Relaxed structures from a DFT study of Mn on S's site in free-standing monolayer 2H-WS2

They can include metastable forms and reference structures, such as a clean host or a free molecule. Learned potentials proposed many of the starting structures, and made any amorphous part.

A slab (MnS71W36, charge -1, net moment 6 μB), relaxed in r2SCAN+rVV10:
108
Lattice="19.0199 0 0 -9.5099 16.4717 0 0 0 19" pbc="T T F"
S 0.007 1.832 7.724
S 3.213 1.816 7.749
S 15.82 1.818 7.749
S 1.596 4.633 7.739
S 7.886 15.523 7.739
S 6.353 1.832 7.814
S 9.513 1.831 7.83
S 12.674 1.831 7.817
S -1.584 4.586 7.766
S 4.771 4.584 7.805
S 7.936 4.578 7.83
S 11.1 4.576 7.836
S 14.268 4.576 7.822
S -3.172 7.318 7.825
S -0.004 7.337 7.804
S 3.179 7.336 7.81
S 6.348 7.327 7.828
S 9.517 7.322 7.84
S 12.684 7.32 7.84
S -4.758 10.064 7.839
S -1.592 10.069 7.828
S 1.581 10.072 7.82
S 4.755 10.067 7.825
S 7.928 10.065 7.831
S 11.099 10.065 7.838
S -6.343 12.809 7.824
S -3.173 12.808 7.829
S -0.008 12.81 7.826
S 3.158 12.804 7.817
S 6.333 12.799 7.811
S 9.512 12.806 7.816
S -7.915 15.55 7.768
S 4.728 15.542 7.793
S -4.749 15.55 7.809
S -1.585 15.554 7.824
S 1.572 15.553 7.82
W 1.61 2.78 9.249
W 3.16 0.019 9.339
W 18.961 0 9.264
W 17.434 2.703 9.273
W 0.017 5.481 9.335
W 6.34 16.462 9.325
W 6.337 0.002 9.378
W 4.753 2.745 9.354
W 7.926 2.745 9.39
W 11.1 2.742 9.392
W 14.28 2.732 9.366
W -3.151 5.475 9.37
W 3.169 5.494 9.351
W 6.344 5.493 9.383
W 9.516 5.49 9.399
W 12.69 5.485 9.395
W -4.748 8.23 9.4
W -1.584 8.233 9.382
W 1.585 8.238 9.373
W 4.756 8.238 9.386
W 7.928 8.238 9.397
W 11.1 8.236 9.403
W -6.341 10.988 9.399
W -3.171 10.982 9.396
W -0.003 10.98 9.388
W 3.166 10.981 9.385
W 6.339 10.983 9.387
W 9.509 10.986 9.391
W -7.931 13.745 9.366
W -4.761 13.73 9.383
W -1.59 13.727 9.39
W 1.58 13.725 9.384
W 4.747 13.722 9.369
W 7.917 13.736 9.358
W -0.003 16.47 9.388
W 3.165 16.467 9.372
S 3.105 1.842 10.899
S 6.321 1.832 10.938
S 12.701 1.822 10.94
S 15.917 1.803 10.9
S -1.53 4.491 10.895
S 1.564 4.532 10.898
S 4.743 4.571 10.922
S 14.292 4.556 10.937
S -3.152 7.297 10.948
S 0.005 7.296 10.922
S 3.162 7.309 10.934
S 1.583 10.06 10.946
S 4.752 10.068 10.948
S -6.355 12.837 10.947
S -0.003 12.811 10.95
S 3.17 12.813 10.943
S 6.341 12.827 10.935
S 9.504 12.837 10.932
S -7.984 15.641 10.896
S -4.781 15.575 10.924
S -1.594 15.56 10.949
S 1.587 15.556 10.945
S 4.767 15.561 10.915
S 7.93 15.608 10.902
S 9.511 1.827 10.952
S 7.921 4.574 10.953
S 11.105 4.569 10.958
S 6.336 7.319 10.951
S 9.512 7.321 10.962
S 12.689 7.314 10.962
S -4.754 10.067 10.96
S -1.583 10.06 10.952
S 7.924 10.074 10.954
S 11.093 10.075 10.96
S -3.178 12.818 10.953
Mn 0.249 1.834 11.276

A slab (MnS71W36, charge -1, net moment 4 μB), relaxed in HSE06:
108
Lattice="18.9535 0 0 -9.4768 16.4142 0 0 0 19" pbc="T T F"
S 0.002 1.83 7.755
S 3.222 1.805 7.764
S 6.34 1.823 7.834
S 12.62 1.822 7.84
S 15.742 1.804 7.774
S -1.581 4.573 7.795
S 1.59 4.602 7.775
S 4.757 4.57 7.829
S 14.21 4.564 7.844
S -0.001 7.302 7.838
S 3.168 7.306 7.841
S 6.317 12.763 7.849
S -7.885 15.502 7.798
S -4.72 15.49 7.829
S -1.574 15.494 7.847
S 1.568 15.493 7.846
S 4.708 15.484 7.823
S 7.868 15.488 7.788
S 9.479 1.823 7.852
S 7.908 4.564 7.854
S 11.057 4.563 7.858
S -3.163 7.292 7.854
S 6.327 7.305 7.857
S 9.482 7.303 7.867
S 12.636 7.3 7.866
S -4.742 10.031 7.868
S -1.584 10.028 7.859
S 1.578 10.031 7.854
S 4.742 10.033 7.859
S 7.902 10.038 7.865
S 11.057 10.037 7.87
S -6.324 12.769 7.857
S -3.159 12.758 7.857
S -0.004 12.758 7.855
S 3.15 12.756 7.85
S 9.478 12.773 7.854
W 18.924 0.031 9.315
W 1.627 2.732 9.265
W 17.343 2.688 9.297
W 3.169 0.019 9.355
W 6.323 -0.001 9.395
W 15.774 0 9.355
W 4.747 2.733 9.371
W 7.901 2.735 9.407
W 11.056 2.733 9.41
W 14.214 2.725 9.383
W -3.149 5.454 9.391
W 0.011 5.451 9.36
W 3.161 5.467 9.374
W 6.324 5.474 9.404
W 9.481 5.474 9.419
W 12.639 5.469 9.414
W -4.734 8.203 9.423
W -1.578 8.199 9.408
W 1.581 8.201 9.402
W 4.739 8.207 9.413
W 7.9 8.214 9.422
W 11.059 8.213 9.427
W -3.159 10.94 9.421
W -0.002 10.937 9.415
W 3.156 10.939 9.414
W 6.318 10.95 9.418
W -6.319 10.952 9.424
W 9.477 10.956 9.422
W -7.903 13.706 9.399
W -4.738 13.681 9.406
W -1.581 13.675 9.412
W 1.575 13.673 9.41
W 4.731 13.676 9.4
W 7.893 13.698 9.395
W -0.002 16.41 9.408
W 3.149 16.409 9.395
S 3.117 1.83 10.91
S 15.833 1.801 10.925
S -1.541 4.473 10.911
S 1.565 4.488 10.904
S 4.731 4.55 10.939
S 0.005 7.259 10.943
S -4.752 15.52 10.941
S 4.74 15.507 10.941
S -7.927 15.592 10.919
S 7.9 15.574 10.925
S 6.306 1.824 10.951
S 9.476 1.82 10.967
S 12.646 1.817 10.956
S 14.231 4.542 10.953
S 7.895 4.557 10.968
S 11.062 4.555 10.973
S -3.145 7.269 10.966
S 3.153 7.274 10.956
S 6.316 7.293 10.971
S 9.478 7.297 10.98
S 12.642 7.29 10.979
S -4.737 10.031 10.98
S -1.577 10.019 10.973
S 1.578 10.018 10.969
S 4.737 10.031 10.973
S 7.897 10.042 10.979
S 11.055 10.043 10.982
S -6.328 12.795 10.968
S -3.163 12.771 10.972
S -0.002 12.763 10.971
S 3.158 12.767 10.967
S 6.32 12.788 10.962
S 9.473 12.8 10.962
S -1.585 15.503 10.964
S 1.579 15.5 10.964
Mn 0.03 1.864 11.245

A slab (MnS71W36, charge -1, net moment 6 μB), relaxed in HSE06:
108
Lattice="18.9535 0 0 -9.4768 16.4142 0 0 0 19" pbc="T T F"
S 0.008 1.825 7.714
S 3.202 1.81 7.733
S 15.763 1.809 7.728
S -1.576 4.572 7.745
S 1.593 4.616 7.724
S 7.86 15.468 7.724
S 6.332 1.825 7.79
S 9.48 1.824 7.804
S 12.63 1.824 7.792
S 4.756 4.569 7.782
S 7.909 4.562 7.804
S 11.062 4.56 7.809
S 14.219 4.559 7.797
S -3.16 7.293 7.8
S -0.001 7.31 7.782
S 3.169 7.311 7.786
S 6.327 7.301 7.802
S 9.485 7.296 7.813
S 12.641 7.294 7.813
S -4.74 10.029 7.813
S -1.585 10.034 7.803
S 1.576 10.037 7.795
S 4.74 10.032 7.8
S 7.901 10.03 7.806
S 11.061 10.03 7.812
S -6.32 12.765 7.8
S -3.162 12.764 7.805
S -0.007 12.765 7.801
S 3.148 12.76 7.792
S 6.312 12.754 7.788
S 9.479 12.761 7.793
S -7.886 15.496 7.75
S -4.734 15.498 7.789
S -1.58 15.5 7.799
S 1.568 15.499 7.795
S 4.713 15.487 7.771
W 17.366 2.697 9.248
W 1.608 2.774 9.234
W 9.419 16.409 9.247
W 3.149 0.019 9.317
W 4.741 2.738 9.328
W 14.227 2.723 9.337
W -3.141 5.457 9.341
W 0.02 5.463 9.31
W 3.162 5.478 9.326
W 1.581 8.21 9.345
W -7.903 13.694 9.339
W 4.731 13.673 9.342
W 7.889 13.684 9.333
W 3.153 16.41 9.344
W 6.315 16.402 9.301
W 6.316 0.002 9.35
W 7.9 2.735 9.36
W 11.062 2.732 9.362
W 6.324 5.475 9.354
W 9.484 5.471 9.368
W 12.645 5.466 9.365
W -4.731 8.202 9.369
W -1.578 8.205 9.353
W 4.741 8.21 9.356
W 7.902 8.209 9.366
W 11.062 8.207 9.372
W -6.318 10.949 9.369
W -3.16 10.944 9.366
W -0.002 10.942 9.359
W 3.155 10.942 9.356
W 6.317 10.944 9.358
W 9.477 10.946 9.362
W -4.743 13.682 9.356
W -1.584 13.679 9.361
W 1.575 13.676 9.355
W -0.003 16.412 9.359
S 3.108 1.84 10.87
S 6.303 1.826 10.905
S 9.478 1.821 10.918
S 12.654 1.816 10.906
S 15.854 1.797 10.87
S -1.53 4.484 10.865
S 1.567 4.526 10.87
S 14.24 4.542 10.904
S 4.731 4.558 10.891
S 7.897 4.559 10.918
S 11.066 4.554 10.923
S -3.142 7.273 10.914
S 0.006 7.274 10.89
S 3.154 7.287 10.902
S 6.317 7.295 10.917
S 9.48 7.295 10.926
S 12.645 7.288 10.926
S -4.737 10.031 10.925
S -1.577 10.025 10.918
S 1.578 10.026 10.912
S 4.736 10.033 10.915
S 7.897 10.038 10.92
S 11.056 10.038 10.925
S -6.331 12.789 10.914
S -3.165 12.772 10.919
S -0.002 12.766 10.916
S 3.158 12.768 10.91
S 6.318 12.78 10.903
S 9.472 12.788 10.901
S -4.761 15.52 10.893
S -1.587 15.505 10.915
S 1.581 15.501 10.911
S 4.748 15.505 10.884
S 7.898 15.546 10.875
S -7.95 15.572 10.868
Mn 0.198 1.838 11.286

A slab (MnS71W36, charge -2, net moment 5 μB), relaxed in r2SCAN+rVV10:
108
Lattice="19.0199 0 0 -9.5099 16.4717 0 0 0 19" pbc="T T F"
S 0 1.83 7.796
S 3.21 1.808 7.81
S 15.81 1.808 7.809
S -1.586 4.619 7.81
S 1.587 4.62 7.81
S -7.888 15.533 7.811
S 7.888 15.534 7.811
S 6.351 1.829 7.88
S 9.51 1.83 7.895
S 12.669 1.829 7.879
S 4.76 4.578 7.877
S 7.927 4.575 7.899
S 11.093 4.575 7.898
S 14.26 4.578 7.877
S -3.174 7.329 7.879
S 0 7.347 7.861
S 3.175 7.329 7.88
S 6.341 7.322 7.899
S 9.51 7.32 7.904
S 12.679 7.322 7.898
S -4.755 10.065 7.894
S -1.585 10.074 7.887
S 1.586 10.074 7.887
S 4.755 10.065 7.895
S 7.924 10.063 7.898
S 11.096 10.063 7.897
S -6.334 12.802 7.878
S -3.162 12.805 7.887
S 0 12.811 7.89
S 3.163 12.805 7.887
S 6.334 12.802 7.879
S 9.51 12.805 7.876
S -4.731 15.543 7.86
S 4.732 15.543 7.861
S -1.577 15.552 7.887
S 1.577 15.552 7.887
W 1.605 2.756 9.321
W 17.416 2.756 9.322
W 9.511 16.451 9.325
W 4.744 2.731 9.42
W 14.276 2.731 9.419
W -3.153 5.487 9.42
W 0 5.493 9.392
W 3.153 5.487 9.42
W -1.583 8.24 9.438
W 1.583 8.24 9.439
W 9.51 10.987 9.45
W -7.919 13.742 9.419
W -4.75 13.725 9.438
W 4.75 13.725 9.438
W 7.919 13.742 9.419
W -6.338 16.469 9.392
W -3.167 16.467 9.438
W 3.167 16.467 9.438
W 6.338 16.47 9.392
W 7.923 2.741 9.456
W 11.097 2.741 9.455
W 6.334 5.487 9.451
W 9.51 5.488 9.463
W 12.686 5.486 9.45
W -4.751 8.235 9.455
W 4.752 8.235 9.456
W 7.924 8.236 9.463
W 11.097 8.236 9.462
W -6.338 10.984 9.454
W -3.168 10.981 9.453
W 0 10.982 9.451
W 3.168 10.981 9.454
W 6.338 10.984 9.455
W -1.583 13.725 9.451
W 1.584 13.725 9.452
W 0 16.469 9.454
S 3.095 1.822 10.955
S 6.318 1.825 11.002
S 9.51 1.827 11.017
S 12.702 1.825 11.001
S 15.925 1.823 10.955
S -1.541 4.513 10.955
S 1.541 4.512 10.956
S 4.729 4.559 10.987
S 7.916 4.571 11.018
S 11.104 4.571 11.018
S 14.291 4.559 10.986
S -3.155 7.303 11.001
S 0 7.301 10.982
S 3.155 7.303 11.002
S 6.333 7.314 11.018
S 9.51 7.32 11.024
S 12.688 7.314 11.017
S -4.753 10.067 11.016
S -1.583 10.06 11.011
S 1.583 10.06 11.012
S 4.753 10.067 11.017
S 7.926 10.075 11.017
S 11.094 10.075 11.017
S -6.347 12.832 11
S -3.173 12.814 11.011
S 0 12.81 11.014
S 3.174 12.815 11.011
S 6.347 12.832 11.001
S 9.51 12.841 10.985
S -7.955 15.624 10.955
S -4.771 15.565 10.982
S -1.59 15.557 11.011
S 1.59 15.557 11.011
S 4.772 15.566 10.982
S 7.957 15.624 10.955
Mn 0.002 1.837 11.204

A slab (MnS71W36, charge +1, net moment 4 μB), relaxed in HSE06:
108
Lattice="18.9535 0 0 -9.4768 16.4142 0 0 0 19" pbc="T T F"
S 0 1.827 7.655
S 3.198 1.811 7.692
S 15.757 1.812 7.693
S -1.592 4.57 7.719
S 1.592 4.573 7.716
S -7.925 15.498 7.738
S 7.925 15.498 7.737
S 6.33 1.821 7.762
S 9.477 1.82 7.774
S 12.624 1.821 7.763
S 4.747 4.566 7.769
S 7.902 4.562 7.782
S 11.053 4.562 7.782
S 14.207 4.566 7.77
S -3.168 7.284 7.785
S 0 7.291 7.774
S 3.168 7.286 7.784
S 6.323 7.298 7.792
S 9.477 7.299 7.796
S 12.631 7.297 7.793
S -4.746 10.025 7.795
S -1.583 10.019 7.787
S 1.583 10.019 7.786
S 4.746 10.025 7.794
S 7.901 10.032 7.799
S 11.053 10.032 7.799
S -6.331 12.763 7.786
S -3.162 12.752 7.781
S 0 12.752 7.78
S 3.161 12.752 7.78
S 6.331 12.763 7.785
S 9.477 12.765 7.791
S -4.732 15.485 7.758
S -1.576 15.491 7.77
S 1.576 15.491 7.77
S 4.731 15.485 7.757
W 1.593 2.699 9.202
W 17.362 2.695 9.205
W 3.144 0.012 9.284
W 15.809 0.011 9.284
W -0.002 0.076 9.261
W 4.735 2.729 9.309
W 7.897 2.731 9.333
W 11.057 2.731 9.333
W 14.219 2.729 9.31
W 0 5.434 9.293
W 3.159 5.448 9.327
W 15.795 5.447 9.328
W 6.32 5.467 9.341
W 9.477 5.469 9.347
W 12.634 5.467 9.342
W -1.581 8.188 9.34
W 1.581 8.189 9.34
W -3.161 10.934 9.347
W 0 10.929 9.342
W 3.161 10.934 9.346
W -7.908 13.698 9.339
W -4.744 13.675 9.333
W -1.581 13.671 9.334
W 1.581 13.671 9.334
W 4.744 13.675 9.332
W 7.908 13.698 9.338
W -3.16 16.41 9.32
W 0 16.407 9.329
W 3.16 16.41 9.32
W 4.74 8.198 9.351
W 7.898 8.207 9.356
W 11.056 8.207 9.357
W 14.214 8.198 9.352
W 6.323 10.946 9.353
W 9.477 10.948 9.358
W 12.631 10.946 9.354
S 3.113 1.812 10.837
S 15.841 1.81 10.838
S 6.306 1.816 10.879
S 9.477 1.815 10.89
S 12.648 1.816 10.879
S -1.542 4.473 10.859
S 1.543 4.476 10.859
S 4.736 4.539 10.884
S 7.896 4.549 10.899
S 11.057 4.549 10.9
S 14.218 4.539 10.886
S -3.153 7.267 10.898
S 0 7.252 10.878
S 3.154 7.268 10.897
S 6.317 7.286 10.909
S 9.477 7.289 10.913
S 12.637 7.285 10.91
S -4.739 10.027 10.909
S -1.578 10.015 10.901
S 1.579 10.015 10.9
S 4.739 10.027 10.908
S 7.897 10.034 10.916
S 11.056 10.034 10.916
S -6.325 12.786 10.9
S -3.163 12.767 10.896
S 0 12.761 10.894
S 3.163 12.767 10.895
S 6.325 12.786 10.9
S 9.477 12.787 10.906
S -4.759 15.515 10.866
S -1.585 15.5 10.886
S 1.585 15.5 10.886
S 4.759 15.514 10.866
S -7.926 15.586 10.853
S 7.924 15.585 10.853
Mn 0.011 2.339 11.345

A slab (MnS71W36, net moment 3 μB), relaxed in HSE06:
108
Lattice="18.9535 0 0 -9.4768 16.4142 0 0 0 19" pbc="T T F"
S 0 1.828 7.732
S 3.187 1.821 7.776
S 6.324 1.833 7.844
S 12.63 1.833 7.844
S 15.767 1.821 7.777
S -1.587 4.592 7.776
S 1.587 4.592 7.776
S 4.745 4.568 7.84
S 14.209 4.568 7.84
S -3.165 7.303 7.844
S 0 7.316 7.829
S 3.165 7.303 7.843
S -1.581 10.04 7.849
S 1.582 10.04 7.849
S -6.318 12.765 7.844
S -3.156 12.768 7.849
S 3.157 12.768 7.849
S 6.319 12.765 7.844
S 9.477 12.765 7.84
S -7.877 15.487 7.777
S -4.724 15.499 7.829
S -1.575 15.507 7.849
S 1.575 15.507 7.849
S 4.724 15.499 7.829
S 7.877 15.487 7.777
S 9.477 1.831 7.857
S 7.9 4.566 7.858
S 11.054 4.566 7.858
S 6.321 7.301 7.858
S 9.477 7.3 7.863
S 12.633 7.301 7.858
S -4.74 10.034 7.856
S 4.741 10.034 7.856
S 7.898 10.033 7.858
S 11.056 10.033 7.858
S 0 12.771 7.852
W 0 0.016 9.285
W -1.57 2.735 9.284
W 1.57 2.735 9.284
W 3.149 0.011 9.353
W 6.316 0.007 9.399
W 9.477 0.005 9.411
W 12.638 0.007 9.399
W 15.805 0.011 9.353
W 4.726 2.738 9.385
W 7.894 2.74 9.413
W 11.06 2.74 9.413
W 14.228 2.738 9.386
W -3.15 5.466 9.385
W 0 5.463 9.352
W 3.151 5.466 9.385
W 6.315 5.475 9.412
W 9.477 5.476 9.42
W 12.639 5.475 9.412
W -4.736 8.209 9.413
W -1.58 8.209 9.398
W 1.58 8.209 9.398
W 4.737 8.209 9.413
W 7.897 8.212 9.419
W 11.057 8.212 9.419
W -3.159 10.947 9.411
W 0 10.946 9.408
W 3.159 10.947 9.411
W -6.319 10.951 9.413
W 6.32 10.951 9.413
W 9.477 10.951 9.412
W -7.902 13.696 9.386
W -4.741 13.684 9.399
W -1.58 13.684 9.408
W 1.581 13.684 9.408
W 4.741 13.684 9.399
W 7.902 13.696 9.386
S 3.087 1.823 10.91
S 15.867 1.823 10.91
S -1.538 4.505 10.91
S 1.539 4.504 10.91
S 0 7.274 10.938
S -4.76 15.52 10.938
S 4.761 15.52 10.938
S -7.927 15.572 10.911
S 7.928 15.572 10.911
S 6.297 1.828 10.958
S 9.477 1.828 10.97
S 12.657 1.828 10.958
S 4.722 4.555 10.952
S 7.892 4.562 10.973
S 11.062 4.562 10.973
S 14.232 4.555 10.952
S -3.148 7.282 10.957
S 3.148 7.282 10.957
S 6.313 7.297 10.973
S 9.477 7.3 10.978
S 12.641 7.297 10.973
S -4.737 10.036 10.97
S -1.578 10.028 10.964
S 1.579 10.028 10.964
S 4.738 10.036 10.97
S 7.898 10.042 10.973
S 11.056 10.042 10.973
S -6.328 12.79 10.957
S -3.164 12.776 10.964
S 0 12.771 10.966
S 3.165 12.776 10.964
S 6.328 12.79 10.958
S 9.477 12.791 10.952
S -1.586 15.51 10.964
S 1.586 15.51 10.964
Mn 0.001 1.831 11.268

A slab (MnS71W36, charge +1, net moment 4 μB), relaxed in rev-vdW-DF2:
108
Lattice="19.0394 0 0 -9.5197 16.4886 0 0 0 19" pbc="T T F"
S 0 1.841 7.702
S 3.214 1.822 7.747
S 15.826 1.823 7.747
S 6.359 1.835 7.823
S 9.52 1.834 7.837
S 12.681 1.835 7.824
S -1.599 4.599 7.769
S 1.599 4.6 7.769
S 4.768 4.592 7.827
S 7.937 4.588 7.843
S 11.102 4.588 7.843
S 14.271 4.592 7.827
S -3.183 7.325 7.844
S 0 7.333 7.831
S 3.183 7.325 7.844
S -1.59 10.071 7.848
S 1.59 10.071 7.848
S -6.358 12.826 7.847
S -3.176 12.816 7.843
S 0 12.816 7.843
S 3.176 12.816 7.843
S 6.358 12.826 7.846
S -7.959 15.573 7.797
S -4.753 15.56 7.82
S -1.583 15.567 7.832
S 1.583 15.567 7.832
S 4.753 15.56 7.82
S 7.96 15.573 7.797
S 6.352 7.337 7.853
S 9.52 7.338 7.857
S 12.688 7.337 7.853
S -4.767 10.076 7.857
S 4.767 10.077 7.857
S 7.937 10.082 7.86
S 11.103 10.082 7.86
S 9.52 12.827 7.851
W 0 0.087 9.337
W 1.594 2.719 9.272
W 17.446 2.718 9.273
W 3.155 0.018 9.36
W 6.345 0.002 9.399
W 9.52 -0.001 9.41
W 12.694 0.002 9.399
W 15.884 0.018 9.359
W 4.753 2.747 9.383
W 7.932 2.75 9.412
W 11.108 2.75 9.412
W 14.286 2.747 9.384
W 0 5.466 9.363
W 3.17 5.478 9.401
W 6.348 5.497 9.419
W 9.52 5.5 9.425
W 12.692 5.497 9.419
W 15.87 5.478 9.401
W -1.589 8.23 9.417
W 1.589 8.23 9.417
W 4.761 8.241 9.43
W 7.934 8.249 9.435
W 11.106 8.249 9.435
W 14.279 8.24 9.43
W -6.351 11.001 9.433
W -3.175 10.989 9.426
W 0 10.985 9.422
W 3.175 10.989 9.426
W 6.352 11.001 9.433
W 9.52 11.002 9.435
W -4.766 13.742 9.412
W -1.589 13.739 9.415
W 1.589 13.739 9.415
W 4.766 13.742 9.412
W -7.942 13.767 9.415
W 7.942 13.767 9.415
S 3.119 1.829 10.926
S 15.92 1.829 10.927
S -1.541 4.494 10.95
S 1.541 4.494 10.949
S -7.965 15.663 10.945
S 7.965 15.663 10.946
S 6.331 1.832 10.973
S 9.52 1.83 10.986
S 12.709 1.832 10.974
S 4.754 4.565 10.977
S 7.931 4.576 10.995
S 11.109 4.576 10.995
S 14.286 4.565 10.978
S -3.166 7.302 10.992
S 0 7.287 10.971
S 3.167 7.302 10.991
S 6.345 7.323 11.005
S 9.52 7.328 11.009
S 12.695 7.323 11.005
S -4.76 10.077 11.005
S -1.585 10.063 10.996
S 1.586 10.063 10.996
S 4.761 10.077 11.004
S 7.934 10.085 11.012
S 11.106 10.085 11.012
S -3.178 12.83 10.993
S 0 12.824 10.991
S 3.178 12.83 10.992
S -6.355 12.85 10.996
S 6.355 12.85 10.996
S 9.52 12.852 10.999
S -4.784 15.593 10.961
S -1.593 15.576 10.983
S 1.593 15.576 10.983
S 4.784 15.593 10.961
Mn 0.002 2.346 11.298

A slab (MnS71W36, net moment 3 μB), relaxed in rev-vdW-DF2:
108
Lattice="19.0394 0 0 -9.5197 16.4886 0 0 0 19" pbc="T T F"
S 0 1.832 7.768
S 3.198 1.825 7.827
S 15.842 1.825 7.827
S -1.593 4.605 7.827
S 1.593 4.605 7.827
S -7.915 15.555 7.827
S 7.915 15.555 7.827
S 6.352 1.836 7.897
S 9.52 1.835 7.911
S 12.688 1.836 7.897
S 4.765 4.583 7.893
S 7.935 4.582 7.913
S 11.105 4.582 7.913
S 14.275 4.583 7.893
S -3.179 7.331 7.897
S 0 7.347 7.881
S 3.179 7.331 7.897
S 6.349 7.329 7.913
S 9.52 7.328 7.918
S 12.691 7.329 7.913
S -4.762 10.075 7.911
S -1.589 10.081 7.903
S 1.589 10.081 7.903
S 4.762 10.075 7.911
S 7.934 10.074 7.913
S 11.106 10.074 7.913
S -6.347 12.818 7.897
S -3.171 12.82 7.903
S 0 12.824 7.906
S 3.171 12.82 7.903
S 6.347 12.818 7.897
S 9.52 12.819 7.893
S -4.744 15.563 7.881
S -1.582 15.572 7.903
S 1.582 15.572 7.903
S 4.744 15.563 7.881
W 0 0.025 9.354
W 3.162 0.007 9.419
W 15.878 0.007 9.419
W -1.565 2.736 9.354
W 1.565 2.736 9.354
W 0 5.483 9.419
W 6.344 0.002 9.469
W 9.52 0 9.483
W 12.696 0.002 9.469
W 4.743 2.744 9.454
W 7.928 2.748 9.485
W 11.111 2.748 9.485
W 14.296 2.744 9.454
W -3.161 5.484 9.454
W 3.161 5.484 9.454
W 6.342 5.494 9.483
W 9.52 5.495 9.491
W 12.697 5.494 9.483
W -4.757 8.241 9.485
W -1.587 8.241 9.469
W 1.587 8.241 9.469
W 4.757 8.241 9.485
W 7.932 8.245 9.491
W 11.107 8.245 9.491
W -6.348 10.997 9.485
W -3.174 10.992 9.483
W 0 10.991 9.48
W 3.174 10.992 9.483
W 6.348 10.997 9.485
W 9.52 10.997 9.483
W -4.763 13.742 9.469
W -1.588 13.741 9.48
W 1.588 13.741 9.48
W 4.763 13.742 9.469
W -7.938 13.757 9.454
W 7.938 13.757 9.454
S 3.092 1.825 10.993
S 6.322 1.832 11.045
S 12.718 1.832 11.045
S 15.948 1.825 10.993
S -1.54 4.513 10.993
S 1.54 4.513 10.993
S 4.739 4.568 11.039
S 14.301 4.568 11.039
S -3.161 7.307 11.045
S 0 7.3 11.025
S 3.161 7.307 11.045
S -6.359 12.846 11.045
S 6.359 12.846 11.045
S 9.52 12.849 11.039
S -7.968 15.647 10.993
S -4.784 15.587 11.025
S 4.785 15.587 11.025
S 7.968 15.647 10.993
S 9.52 1.831 11.059
S 7.926 4.577 11.062
S 11.113 4.577 11.062
S 6.34 7.324 11.062
S 9.52 7.328 11.067
S 12.699 7.324 11.062
S -4.759 10.077 11.059
S -1.585 10.068 11.053
S 1.586 10.068 11.053
S 4.759 10.077 11.059
S 7.934 10.084 11.062
S 11.106 10.084 11.062
S -3.18 12.829 11.053
S 0 12.824 11.055
S 3.18 12.829 11.053
S -1.594 15.576 11.053
S 1.594 15.576 11.053
Mn 0 1.832 11.232

A slab (MnS71W36, charge -1, net moment 4 μB), relaxed in rev-vdW-DF2:
108
Lattice="19.0394 0 0 -9.5197 16.4886 0 0 0 19" pbc="T T F"
S 0.003 1.838 7.776
S 3.225 1.819 7.8
S 15.821 1.813 7.806
S -1.585 4.592 7.825
S 1.599 4.617 7.808
S -7.922 15.574 7.829
S 7.905 15.559 7.818
S 6.365 1.832 7.87
S 9.522 1.832 7.888
S 12.68 1.83 7.875
S 4.776 4.589 7.866
S 7.943 4.585 7.89
S 11.109 4.583 7.894
S 14.278 4.582 7.879
S -3.177 7.324 7.887
S 0 7.338 7.868
S 3.182 7.337 7.875
S 6.355 7.337 7.893
S 9.525 7.335 7.902
S 12.694 7.332 7.901
S -4.763 10.076 7.901
S -1.591 10.075 7.891
S 1.586 10.078 7.886
S 4.763 10.079 7.893
S 7.937 10.084 7.9
S 11.107 10.083 7.904
S -6.352 12.828 7.89
S -3.174 12.817 7.889
S -0.004 12.818 7.888
S 3.165 12.816 7.883
S 6.345 12.822 7.882
S 9.52 12.832 7.887
S -4.743 15.561 7.862
S -1.581 15.566 7.882
S 1.575 15.565 7.88
S 4.731 15.555 7.856
W 1.615 2.742 9.32
W 17.437 2.699 9.347
W 3.18 0.019 9.405
W 6.35 0 9.447
W 15.85 -0.001 9.405
W 19.009 0.036 9.364
W 4.762 2.743 9.423
W 14.284 2.733 9.434
W -3.157 5.476 9.442
W 0.013 5.478 9.407
W 3.17 5.491 9.426
W -7.94 13.771 9.449
W 7.928 13.764 9.444
W 3.166 16.484 9.447
W 7.935 2.747 9.461
W 11.109 2.745 9.463
W 6.35 5.498 9.457
W 9.524 5.498 9.471
W 12.7 5.492 9.466
W -4.754 8.24 9.473
W -1.584 8.237 9.457
W 1.587 8.24 9.451
W 4.76 8.244 9.465
W 11.11 8.25 9.478
W 7.936 8.251 9.474
W -6.347 11.003 9.475
W -3.173 10.991 9.47
W -0.002 10.987 9.464
W 3.171 10.991 9.464
W 6.346 11 9.469
W 9.52 11.008 9.472
W -4.76 13.745 9.456
W -1.589 13.738 9.462
W 1.582 13.736 9.46
W 4.753 13.739 9.451
W -0.002 16.486 9.46
S 3.115 1.838 10.977
S 6.331 1.832 11.021
S 9.52 1.829 11.036
S 12.708 1.825 11.025
S 15.92 1.808 10.991
S -1.538 4.491 10.976
S 1.563 4.505 10.972
S 4.748 4.569 11.008
S 7.93 4.578 11.038
S 11.114 4.575 11.042
S 14.3 4.559 11.02
S -3.157 7.3 11.032
S 0.005 7.294 11.009
S 3.165 7.307 11.024
S 6.344 7.326 11.04
S 9.521 7.33 11.049
S 12.701 7.322 11.047
S -4.758 10.077 11.047
S -1.585 10.065 11.04
S 1.585 10.065 11.036
S 4.758 10.077 11.041
S 7.933 10.089 11.046
S 11.106 10.089 11.05
S -3.178 12.829 11.039
S -0.002 12.821 11.037
S 3.172 12.826 11.034
S 6.35 12.848 11.03
S -6.358 12.855 11.034
S 9.515 12.861 11.028
S -4.777 15.59 11.009
S -1.593 15.574 11.033
S 1.587 15.571 11.032
S 4.765 15.578 11.009
S 7.94 15.65 10.994
S -7.968 15.667 10.984
Mn 0.009 1.852 11.224
